Relaxed structures: P4/nmm BiOCl(001) on P4/nmm BiOBr(001)

1 cell of BiOCl(001) on 1 of BiOBr(001), with [010] along [100]; the film is strained by +0.8% and +0.8% in the plane and −0.9% along its normal. The learned potential PET-MAD placed the film on the substrate, for up to three pairs of terminations. DFT then relaxed up to 6 Å on each side of the interface, with the rest of the substrate held and the rest of the film rigid, and the same atoms of each slab alone.

The interface (12 Bi, 6 Br, 6 Cl and 12 O atoms), relaxed in r2SCAN+rVV10:
36
Lattice="3.9257 0 0 0 3.9257 0 0 0 57.6" pbc="T T F"
Br 1.959 0.004 6.821
Bi 3.92 1.962 8.414
O 3.923 0.003 9.655
O 1.96 1.964 9.655
Bi 1.96 0.003 10.901
Br 0 1.963 12.441
Br 1.963 0 14.995
Bi 0 1.963 16.542
O 0 0 17.791
O 1.963 1.963 17.791
Bi 1.963 0 19.04
Br 0 1.963 20.587
Br 1.963 0 23.141
Bi 3.921 1.962 24.69
O 1.961 1.961 25.931
O 3.924 3.925 25.931
Bi 1.961 0 27.173
Br 3.924 1.961 28.704
Cl 1.96 3.922 31.061
Bi 3.916 1.957 32.388
O 1.956 1.957 33.627
O 3.919 3.921 33.627
Bi 1.955 3.921 34.864
Cl 3.92 1.956 36.18
Cl 1.957 3.919 38.337
Bi 3.92 1.956 39.656
O 1.957 1.956 40.903
O 3.92 3.919 40.903
Bi 1.957 3.919 42.15
Cl 3.92 1.956 43.469
Cl 1.957 3.919 45.625
Bi 3.916 1.962 46.949
O 1.955 1.961 48.187
O 3.918 3.923 48.186
Bi 1.95 3.919 49.427
Cl 3.92 1.962 50.787

The strained slab of P4/nmm BiOCl(001) alone (6 Bi, 6 Cl and 6 O atoms), relaxed in r2SCAN+rVV10:
18
Lattice="3.9257 0 0 0 3.9257 0 0 0 33.6" pbc="T T F"
Cl 1.957 3.924 6.915
Bi 3.914 1.956 8.275
O 1.955 1.958 9.516
O 3.918 3.922 9.516
Bi 1.954 3.924 10.753
Cl 3.92 1.956 12.078
Cl 1.957 3.919 14.235
Bi 3.92 1.956 15.553
O 1.957 1.956 16.801
O 3.92 3.919 16.801
Bi 1.957 3.919 18.048
Cl 3.92 1.956 19.367
Cl 1.957 3.919 21.523
Bi 3.916 1.961 22.847
O 1.955 1.961 24.084
O 3.918 3.922 24.084
Bi 1.95 3.918 25.325
Cl 3.92 1.961 26.685
